Relaxed structures: amorphous Hf56Ta36Sc8 oxide

A learned potential made each cell by melting and quenching, and DFT then relaxed it at 0 K.

A cell of the glass, with its volume free (Hf18O68Sc3Ta11), relaxed in r2SCAN+rVV10:
100
Lattice="10.7553 0 0 0 10.7553 0 0 0 10.7553" pbc="T T T"
O 2.141 4.387 0.04
Hf 1.499 8.387 0.197
O 5.499 0.74 0.432
O 10.204 4.147 0.363
Ta 8.775 9.439 0.363
O 7.617 2.585 0.495
O 0.247 1.542 0.556
O 4.892 3.608 0.699
O 7.897 5.2 0.695
O 6.888 9.211 0.783
O 2.889 9.59 0.824
Ta 4.798 9.684 0.82
Hf 3.778 5.215 1.282
Hf 9.994 5.982 1.262
Hf 6.898 7.071 1.338
Hf 0.946 3.159 1.4
Hf 3.992 1.911 1.493
O 4.951 7.971 1.657
Hf 6.688 3.743 1.849
O 0.686 7.833 1.981
O 9.357 9.808 2.037
O 5.716 5.562 2.109
O 2.178 1.471 2.379
O 2.79 3.798 2.351
O 8.662 6.818 2.517
O 4.403 10.719 2.457
O 0.504 5.018 2.56
O 5.436 2.424 2.946
O 3.242 6.118 3.094
O 7.25 0.245 3.178
O 0.058 2.594 3.307
O 8.089 3.647 3.274
O 6.769 7.862 3.494
Sc 4.68 7.7 3.627
Hf 0.961 8.435 3.883
Hf 5.561 0.661 3.956
Ta 1.921 5.009 4.001
O 0.379 10.536 3.975
Hf 8.954 10.464 3.978
O 2.96 8.643 4.1
Ta 1.573 1.299 4.167
O 9.678 8.426 4.406
Ta 9.468 3.402 4.49
Ta 8.232 7.231 4.52
O 1.09 6.627 4.609
O 2.361 3.088 4.713
O 9.101 5.518 4.718
O 3.073 0.43 4.859
O 9.002 1.527 4.909
O 5.164 6.524 5.069
O 5.207 9.496 5.144
O 0.371 4.363 5.361
O 7.92 9.741 5.566
O 5.853 1.194 5.832
O 2.798 5.067 5.905
Ta 3.386 9.406 5.938
O 0.652 1.83 5.973
O 1.446 9.118 6.103
O 5.627 4.244 6.336
O 8.996 3.554 6.405
Ta 4.542 5.676 6.543
O 8.06 6.94 6.451
Ta 1.693 3.299 6.681
Hf 9.78 5.549 6.751
Hf 6.516 10.159 6.802
Sc 9.235 1.542 6.992
O 3.882 7.936 7.114
Sc 5.735 2.549 7.28
O 3.464 2.677 7.283
O 3.737 10.578 7.331
O 10.398 7.3 7.591
O 7.423 0.976 7.73
O 10.141 10.619 7.735
O 0.76 4.687 7.804
O 5.753 6.591 7.842
Hf 0.577 8.992 7.881
O 7.156 9.017 8.318
O 1.364 2.182 8.398
O 3.517 5.629 8.406
O 8.72 5.406 8.546
Hf 7.532 7.122 8.62
Ta 3.089 1.189 8.667
O 5.068 1.29 8.754
O 9.53 2.387 8.882
O 6.86 3.22 8.911
O 2.042 7.835 8.964
O 1.762 10.522 8.986
Ta 4.321 7.388 9.081
Hf 1.692 5.65 9.337
Hf 10.753 0.866 9.536
O 4.581 9.171 9.68
Hf 6.85 1.37 9.787
Hf 8.562 3.879 9.861
O 8.587 0.267 10.145
O 5.989 6.903 10.148
O 10.623 9.396 10.189
O 3.06 1.678 10.479
O 0.394 6.621 10.511
O 8.574 7.539 10.605
O 3.243 6.761 10.734

A cell of the glass, with its volume free (Hf18O69Sc2Ta12), relaxed in r2SCAN+rVV10:
101
Lattice="10.8421 0 0 0 10.8421 0 0 0 10.8421" pbc="T T T"
Ta 5.326 1.541 0.439
Hf 3.606 4.355 0.493
Hf 8.87 2.233 0.561
Hf 2.562 7.407 0.583
O 8.847 0.241 0.659
O 0.654 6.278 0.743
O 1.756 3.594 0.83
O 0.88 8.748 0.828
Ta 1.999 10.333 0.925
O 7.632 7.206 1.033
O 5.064 7.3 0.968
O 4.917 3.135 1.338
Hf 9.832 7.513 1.266
O 3.4 0.839 1.421
Ta 0.113 4.513 1.441
O 5.81 0.091 1.466
O 10.332 2.653 1.937
O 3.009 5.86 1.888
O 7.479 2.409 2.119
O 0.795 0.313 2.219
O 9.603 5.724 2.295
O 3.023 9.167 2.299
Ta 6.029 7.068 2.561
O 9.764 8.937 2.566
Sc 1.506 2.248 2.693
O 6.75 5.326 2.827
Hf 4.361 10.483 2.936
O 3.172 3.49 3.142
O 5.886 9.014 3.244
O 0.892 4.358 3.271
O 7.746 7.477 3.643
Hf 10.248 10.534 3.578
O 8.205 0.279 3.672
O 5.414 1.351 3.769
Hf 2.605 5.501 3.797
O 2.948 1.11 3.865
Ta 7.24 2.052 3.879
Hf 8.415 5.492 3.927
O 4.688 6.46 3.874
O 8.666 3.466 4.188
O 1.401 6.95 4.421
Ta 4.1 2.655 4.549
Ta 7.49 9.213 4.505
O 0.326 1.491 4.566
O 5.901 3.452 4.789
O 0.831 9.633 4.776
O 3.825 9.858 5.041
O 9.292 9.251 5.105
O 9.77 6.417 5.166
O 3.596 4.496 5.339
Sc 2.114 0.218 5.481
Ta 0.162 7.904 5.526
O 6.386 10.558 5.47
Hf 9.901 2.638 5.656
Hf 5.405 5.477 5.687
O 8.048 1.715 5.815
O 7.411 5.474 5.795
O 6.627 8.154 5.873
O 3.321 2.086 6.214
Ta 4.89 8.997 6.328
O 4.337 7.107 6.412
O 10.21 4.303 6.657
O 1.295 7.76 7.015
Ta 6.898 0.785 7.11
Hf 8.888 5.919 7.174
O 9.634 7.827 7.162
O 1.723 0.194 7.38
O 10.25 1.782 7.369
O 5.142 4.699 7.539
O 2.405 5.185 7.644
O 5.88 2.182 7.678
O 5.787 10.112 7.694
Hf 3.216 3.458 7.827
O 3.638 9.048 7.802
Hf 3.187 6.893 8.225
O 8.27 4.005 8.316
O 8.072 0.352 8.428
O 1.416 2.823 8.56
Ta 0.573 0.821 8.666
Hf 10.319 3.712 8.732
O 10.375 5.821 8.717
O 7.589 6.567 8.672
Hf 10.84 7.816 8.782
Hf 6.374 3.814 8.946
O 10.444 9.981 8.882
O 5.027 7.463 9.139
O 1.825 7.712 9.469
Hf 4.835 9.557 9.453
O 4.175 3.321 9.615
O 4.684 0.674 9.757
O 10.047 1.9 9.781
Hf 8.602 9.995 9.941
O 6.772 9.103 10.061
O 3.263 5.93 10.151
Ta 6.594 6.966 10.195
O 1.574 0.546 10.266
O 9.413 8.133 10.251
O 6.93 2.328 10.377
O 6.049 5.149 10.43
O 3.332 9.241 10.711
O 9.735 4.149 10.793

A cell of the glass, with its volume free (Hf18O68Sc3Ta11), relaxed in r2SCAN+rVV10:
100
Lattice="10.8432 0 0 0 10.8432 0 0 0 10.8432" pbc="T T T"
O 9.369 2.47 0.047
O 6.477 3.04 0.049
O 3.441 2.705 0.173
O 4.928 5.746 0.262
O 7.197 7.865 0.432
O 1.128 1.748 0.457
Hf 1.688 3.81 0.633
Hf 3.332 6.808 0.71
O 7.645 5.357 0.819
Hf 0.09 6.763 0.751
Ta 2.668 0.659 0.873
O 10.641 4.725 0.999
O 7.054 10.83 0.991
Hf 8.885 0.756 1.101
Ta 6.038 9.246 1.112
O 4.239 8.612 1.206
Hf 8.843 3.953 1.388
O 1.564 7.762 1.54
O 2.668 5.132 1.848
O 4.16 0.87 2.11
O 9.699 7.648 2.112
Hf 7.69 6.908 2.271
O 8.192 2.36 2.384
O 1.73 10.764 2.389
O 10.065 0.362 2.552
O 1.335 2.942 2.807
O 6.596 8.582 2.781
Sc 0.62 9.103 2.781
O 8.77 5.127 3.07
O 6.131 5.863 3.098
O 0.479 5.729 3.614
Hf 0.627 1.2 3.844
Hf 4.505 1.706 3.823
O 4.139 3.667 3.753
Hf 2.117 4.616 3.77
O 6.356 1.018 4.082
O 3.483 6.093 4.301
O 1.664 8.2 4.31
Hf 7.788 2.313 4.351
O 8.163 7.293 4.397
O 2.715 1.172 4.538
Ta 5.196 5.188 4.529
Ta 9.734 6.045 4.54
O 0.04 10.088 4.509
O 9.711 1.95 4.75
O 6.644 3.8 5.019
Sc 3.545 8.07 5.21
O 5.235 9.38 5.287
Ta 6.946 8.279 5.628
O 1.504 4.114 5.678
O 5.488 6.823 5.688
O 7.707 9.973 5.657
O 9.229 4.811 5.802
O 10.491 7.296 5.81
Ta 0.675 8.94 5.904
O 0.856 1.169 6.011
O 4.671 1.528 5.99
O 2.423 9.814 5.993
O 7.565 1.67 6.399
O 4.729 4.438 6.376
Ta 2.75 0.844 6.496
Hf 6.031 0.037 6.57
Hf 9.702 1.108 6.69
O 2.943 7.284 6.907
O 10.118 9.982 6.921
Hf 6.115 3.144 7.114
O 7.924 7.275 7.079
Ta 1.346 3.842 7.526
Sc 4.314 5.977 7.541
O 6.277 9.019 7.499
O 2.629 2.407 7.614
O 10.474 2.779 7.708
Hf 8.926 5.604 7.688
O 3.987 10.628 7.702
O 1.067 8.664 7.866
O 0.081 5.513 7.998
O 7.509 4.217 8.061
O 2.604 5.111 8.193
O 5.89 1.485 8.368
O 9.25 0.857 8.635
O 1.013 0.508 8.661
O 5.793 6.54 8.713
Hf 1.56 6.868 8.651
O 5.025 3.854 8.879
Ta 7.138 8.026 9.012
Hf 10.486 9.691 8.991
O 8.582 9.123 9.129
O 8.195 6.327 9.437
Hf 3.82 9.602 9.396
Ta 10.758 1.763 9.558
O 0.991 3.437 9.565
O 3.246 7.638 9.611
O 0.011 7.772 9.902
O 5.722 9.139 9.897
Ta 5.071 2.262 9.999
Hf 6.421 5.091 10.024
O 4.405 0.444 10.46
O 1.718 5.831 10.538
O 2.26 10.054 10.595
O 10.238 10.788 10.701

A cell of the glass, with its volume free (Hf18O69Sc2Ta12), relaxed in r2SCAN+rVV10:
101
Lattice="10.8797 0 0 0 10.8797 0 0 0 10.8797" pbc="T T T"
O 9.857 3.697 0.207
Hf 2.433 4.154 0.168
O 6.383 2.6 0.422
O 3.672 2.644 0.491
O 10.233 8.644 0.507
O 9.22 0.115 0.559
O 3.562 0.232 0.562
O 0.867 5.381 0.554
Sc 0.979 7.402 0.739
O 1.714 9.297 0.744
O 6.897 8.105 1.133
O 3.261 7.156 1.157
O 1.219 3.033 1.396
Hf 7.555 6.123 1.414
O 0.521 0.505 1.472
Hf 3.588 9.313 1.549
O 5.752 5.433 1.742
Hf 5.141 3.395 1.76
Hf 2.497 1.444 1.891
Ta 10.701 4.425 1.916
O 3.414 4.655 1.946
O 5.484 10.43 2.306
Ta 9.588 0.575 2.369
O 8.738 4.78 2.43
O 9.695 2.482 2.479
O 10.773 6.459 2.474
O 8.377 9.764 2.651
O 4.187 1.988 2.913
Ta 3.95 6.201 2.943
Ta 6.57 8.93 2.898
O 4.751 8.036 3.002
O 2.81 10.533 2.987
O 6.448 2.829 3.217
O 7.345 7.141 3.446
O 0.558 4.181 3.64
O 2.337 6.481 3.715
O 1.613 1.74 3.817
O 1.14 8.834 3.845
Hf 5.64 0.957 3.897
O 8.061 1.069 3.894
Hf 8.299 3.201 3.85
O 10.47 10.837 3.98
Ta 0.438 7.189 4.241
O 4.834 5.144 4.341
O 6.581 9.972 4.545
Hf 1.617 10.646 4.63
O 9.605 8.207 4.712
Hf 8.691 10.069 4.931
Ta 0.608 2.852 5.075
O 7.55 4.692 5.069
O 9.991 5.834 5.207
O 4.246 0.469 5.26
O 9.666 2.806 5.304
Hf 8.108 6.734 5.316
O 5.767 2.626 5.929
Ta 5.765 4.622 5.94
O 1.198 7.13 5.988
O 0.919 1.249 6.141
O 7.687 8.607 6.238
O 6.234 6.5 6.345
O 1.223 4.073 6.399
O 1.908 9.827 6.535
O 9.582 10.432 6.62
O 4.18 4.762 6.984
Hf 4.697 1.18 7.068
Hf 10.722 5.763 7.093
O 2.973 2.341 7.393
O 8.679 6.41 7.428
Sc 5.85 8.39 7.489
Hf 9.181 8.832 7.709
Hf 1.836 8.11 7.793
O 5.634 10.343 7.79
Hf 1.622 0.529 7.905
Ta 2.651 4.227 7.909
O 1.705 5.856 7.974
O 10.714 7.626 8.011
O 3.845 7.938 8.003
O 6.837 4.387 8.066
O 10.039 4.251 8.268
O 3.449 0.271 8.552
O 7.506 8.336 8.83
O 5.559 1.925 8.86
Ta 7.5 6.134 9.002
O 1.205 9.75 9.034
O 5.756 6.707 9.14
O 8.542 2.172 9.204
O 9.536 9.865 9.343
O 1.441 3.437 9.366
O 0.322 1.144 9.479
Ta 10.317 2.916 9.521
Ta 6.926 3.035 9.544
O 3.593 4.991 9.594
O 1.951 7.425 9.794
Hf 4.949 0.005 9.942
Hf 3.896 7.13 9.931
O 7.302 4.799 10.466
O 6.787 10.554 10.488
O 8.498 6.835 10.554
O 4.539 8.957 10.56
Hf 8.155 9.196 10.713
Ta 0.202 10.23 10.691

A cell of the glass, with its volume free (Hf17O66Sc3Ta11), relaxed in r2SCAN+rVV10:
97
Lattice="10.698 0 0 0 10.698 0 0 0 10.698" pbc="T T T"
O 6.784 4.774 0.02
Hf 8.501 3.809 0.187
O 3.967 9.843 0.156
O 2.177 1.847 0.337
O 3.562 6.763 0.295
O 1.448 8.088 0.314
Hf 7.518 6.894 0.54
O 6.323 8.829 0.524
O 5.77 0.983 0.602
O 9.764 0.375 0.888
O 3.974 4.295 1.05
O 9.068 7.991 1.134
Hf 2.112 3.626 1.284
O 8.961 5.404 1.254
O 7.986 2.605 1.707
O 1.395 5.641 1.868
Ta 2.372 7.226 1.887
Sc 5.542 10.103 1.912
O 6.198 6.635 1.976
Ta 8.688 0.997 2.234
O 0.358 3.308 2.393
O 3.745 8.856 2.576
O 7.375 10.52 2.694
Sc 10.126 5.247 2.913
O 1.132 8.205 2.979
O 2.818 2.929 3.156
O 3.566 6.416 3.207
O 1.908 0.34 3.373
O 5.642 4.625 3.546
Ta 5.406 6.498 3.643
O 4.691 0.309 3.741
O 9.739 1.241 3.784
Hf 0.971 2.083 3.847
O 9.335 7.122 3.834
O 6.308 8.429 3.811
O 9.008 4.208 4.047
Ta 3.162 9.872 4.034
Hf 4.42 3.309 4.351
O 6.191 2.221 4.632
O 0.883 5.966 4.569
Ta 7.904 8.1 4.718
O 7.103 6.289 4.824
Ta 0.306 7.946 4.754
O 9.556 9.32 4.826
Hf 7.623 3.759 5.303
O 2.078 8.656 5.302
O 1.141 3.205 5.463
O 3.382 4.557 5.623
O 4.787 6.939 5.636
O 0.673 0.692 5.715
Hf 9.336 0.521 5.78
Hf 5.571 0.675 5.761
O 3.742 2.006 5.911
O 4.109 9.918 5.871
O 7.256 10.152 5.966
O 5.697 4.251 6.071
Ta 1.641 5.072 6.062
O 8.487 2.222 6.152
O 10.51 7.388 6.463
O 7.962 7.709 6.668
Sc 3.611 8.127 6.741
O 8.085 5.105 6.83
Hf 1.934 1.654 6.935
Hf 6.295 6.213 6.861
O 2.263 6.515 7.199
O 0.139 4.815 7.308
O 5.648 1.768 7.536
Hf 4.465 3.638 7.594
O 9.23 10.545 7.639
O 2.245 3.493 7.79
Hf 9.407 6.301 7.786
O 5.713 8.087 7.857
Hf 7.64 9.265 8.056
O 0.241 1.912 8.155
O 5.809 4.989 8.35
O 2.908 0.681 8.384
O 3.273 8.368 8.787
Ta 0.387 3.715 8.94
O 3.58 5.248 8.927
O 5.994 10.26 8.928
O 0.19 7.059 9.093
O 9.403 4.712 9.216
O 8.336 7.457 9.182
Hf 2.172 6.717 9.374
Hf 9.669 0.83 9.5
Ta 6.01 1.499 9.554
O 7.808 2.018 9.588
O 4.868 3.04 9.591
O 0.534 10.209 9.664
Ta 5.048 8.638 9.76
O 8.563 9.826 9.78
O 5.769 6.865 10.008
Hf 2.369 0.128 10.151
O 1.446 4.664 10.171
Ta 4.888 5.12 10.322
Hf 10.146 8.51 10.338
O 10.214 2.691 10.383

A cell of the glass, with its volume free (Hf18O69Sc2Ta12), relaxed in r2SCAN+rVV10:
101
Lattice="10.772 0 0 0 10.772 0 0 0 10.772" pbc="T T T"
O 5.569 1.538 0.136
O 9.506 2.302 0.177
O 0.843 4.016 0.374
O 9.9 7.65 0.413
O 10.396 10.374 0.375
O 3.739 3.302 0.49
Hf 10.38 5.729 0.454
O 1.76 6.76 0.696
O 3.393 0.588 0.962
Ta 3.767 9.257 1.009
O 5.533 9.797 0.952
Sc 2.547 4.92 1.198
O 7.905 0.243 1.346
O 1.044 1.438 1.285
Ta 5.66 3.04 1.439
O 9.115 4.466 1.781
O 1.905 9.431 1.824
O 5.907 4.838 1.992
O 4.081 7.745 2.035
Hf 10.64 3.136 2.08
Hf 0.166 10.538 2.354
Ta 2.78 1.575 2.502
O 7.153 2.501 2.474
O 0.579 5.526 2.493
O 9.639 1.491 2.743
O 1.958 3.321 2.705
Hf 1.635 7.446 2.657
O 4.475 2.424 2.777
O 10.579 8.498 2.858
Hf 7.618 4.724 3.148
O 2.962 5.744 3.1
Ta 7.968 0.576 3.153
O 7.568 9.352 3.171
O 8.453 6.567 3.419
O 1.352 0.802 3.663
Ta 8.953 8.292 3.839
Hf 4.557 6.826 3.937
O 3.637 0.425 4.052
O 2.779 8.28 4.094
O 10.626 3.549 4.229
O 9.496 10.397 4.188
O 6.475 0.641 4.438
Hf 1.476 4.769 4.398
O 6.17 5.638 4.491
O 5.408 8.637 4.636
O 8.017 3.756 4.836
O 0.858 6.674 4.929
Ta 5.026 10.365 5.05
O 3.041 3.823 5.195
Hf 1.904 0.499 5.611
O 3.69 6.384 5.608
O 9.422 8.207 5.661
Hf 9.671 3.213 6.047
Hf 2.451 7.875 6.045
O 5.706 3.029 6.109
O 0.863 9.635 6.087
O 0.231 1.431 6.151
O 8.546 1.406 6.183
Hf 6.938 4.989 6.286
O 3.39 9.801 6.305
O 8.977 5.24 6.507
Hf 9.77 10.482 6.497
O 0.562 4.47 6.606
O 3.047 1.716 6.714
Hf 10.362 6.638 6.652
Ta 3.913 3.374 6.773
O 5.423 0.071 6.903
O 7.042 7.004 6.892
O 7.897 9.795 7.102
Hf 6.836 1.614 7.191
O 1.321 7.064 7.461
O 7.718 3.453 7.624
O 5.374 5.002 7.712
O 3.697 7.819 7.796
O 2.894 4.339 8.07
Ta 7.528 8.261 8.17
Ta 4.236 9.571 8.186
O 9.455 7.773 8.258
O 4.799 2.408 8.533
O 10.173 2.763 8.491
O 10.247 10.671 8.543
Hf 1.029 4.04 8.599
O 5.962 9.418 8.898
O 3.355 0.146 9.1
O 7.437 1.293 9.084
O 0.651 5.782 9.376
Sc 2.308 7.09 9.355
O 1.188 8.737 9.443
O 1.876 2.22 9.472
Ta 5.526 5.433 9.528
O 6.582 6.92 9.502
Hf 8.365 3.291 9.58
Ta 10.185 8.912 9.844
O 9.011 5.061 9.922
O 8.185 9.252 9.869
Hf 0.102 1.28 9.973
Ta 3.762 1.838 9.955
O 3.698 8.627 10.059
O 3.867 5.778 10.267
O 6.456 3.965 10.366
Hf 6.872 10.641 10.495
